Relaxed crystal structures

SrThRu8P24 (Pm-3), relaxed in r2SCAN:
{"group": "Pm-3", "cell": {"a": 8.077}, "sites": [["Th", "1a", 0, 0, 0], ["Sr", "1b", 0.5, 0.5, 0.5], ["Ru", "8i", 0.249, 0.249, 0.249], ["P", "12j", 0, 0.3571, 0.1447], ["P", "12k", 0.5, 0.8592, 0.6422]]}

NaPaRu8P24 (Pm-3), relaxed in r2SCAN:
{"group": "Pm-3", "cell": {"a": 8.044}, "sites": [["Pa", "1a", 0, 0, 0], ["Na", "1b", 0.5, 0.5, 0.5], ["Ru", "8i", 0.2478, 0.2478, 0.2478], ["P", "12j", 0, 0.356, 0.1442], ["P", "12k", 0.5, 0.8581, 0.6406]]}

ThRu4P12 (Im-3), no spin, relaxed in r2SCAN:
{"group": "Im-3", "cell": {"a": 8.072}, "sites": [["Th", "2a", 0, 0, 0], ["Ru", "8c", 0.25, 0.25, 0.25], ["P", "24g", 0, 0.3557, 0.1438]]}

RuP4 (P41212), relaxed in r2SCAN:
{"group": "P4_12_12", "cell": {"a": 4.701, "c": 14.024}, "sites": [["Ru", "4a", 0.3118, 0.3118, 0], ["P", "8b", 0.0329, 0.1204, 0.1254], ["P", "8b", 0.6674, 0.9594, 0.0443]]}

HfRuP8 (P-31c), relaxed in r2SCAN:
{"group": "P-31c", "cell": {"a": 6.487, "c": 9.138}, "sites": [["Hf", "2c", "1/3", "2/3", 0.25], ["Ru", "2b", 0, 0, 0], ["P", "12i", 0.3235, 0.2589, 0.1504], ["P", "4f", "1/3", "2/3", 0.5496]]}

MoRuP8 (P-31c), no spin, relaxed in r2SCAN:
{"group": "P-31c", "cell": {"a": 6.264, "c": 8.856}, "sites": [["Mo", "2c", "1/3", "2/3", 0.25], ["Ru", "2b", 0, 0, 0], ["P", "12i", 0.3258, 0.2792, 0.1523], ["P", "4f", "1/3", "2/3", 0.5345]]}

ThRuP8 (P-31c), relaxed in r2SCAN:
{"group": "P-31c", "cell": {"a": 6.709, "c": 9.548}, "sites": [["Th", "2c", "1/3", "2/3", 0.25], ["Ru", "2b", 0, 0, 0], ["P", "12i", 0.3217, 0.2386, 0.1469], ["P", "4f", "1/3", "2/3", 0.5647]]}

RuOsP8 (P-31c), relaxed in r2SCAN:
{"group": "P-31c", "cell": {"a": 6.283, "c": 8.762}, "sites": [["Os", "2c", "1/3", "2/3", 0.25], ["Ru", "2b", 0, 0, 0], ["P", "12i", 0.326, 0.2757, 0.1533], ["P", "4f", "1/3", "2/3", 0.5365]]}

RuSiP3 (P-31c), relaxed in r2SCAN:
{"group": "P-31c", "cell": {"a": 6.212, "c": 8.926}, "sites": [["Ru", "2c", "1/3", "2/3", 0.25], ["Ru", "2b", 0, 0, 0], ["P", "12i", 0.3251, 0.284, 0.1503], ["Si", "4f", "1/3", "2/3", 0.5293]]}

PaRuSiP7 (P-3), relaxed in r2SCAN:
{"group": "P-3", "cell": {"a": 6.619, "c": 9.53}, "sites": [["Pa", "2d", "1/3", "2/3", 0.238], ["Ru", "1a", 0, 0, 0], ["Ru", "1b", 0, 0, 0.5], ["Si", "2d", "1/3", "2/3", 0.5493], ["P", "2d", "1/3", "2/3", 0.9307], ["P", "6g", 0.3178, 0.2278, 0.1543], ["P", "6g", 0.7371, 0.6809, 0.3565]]}
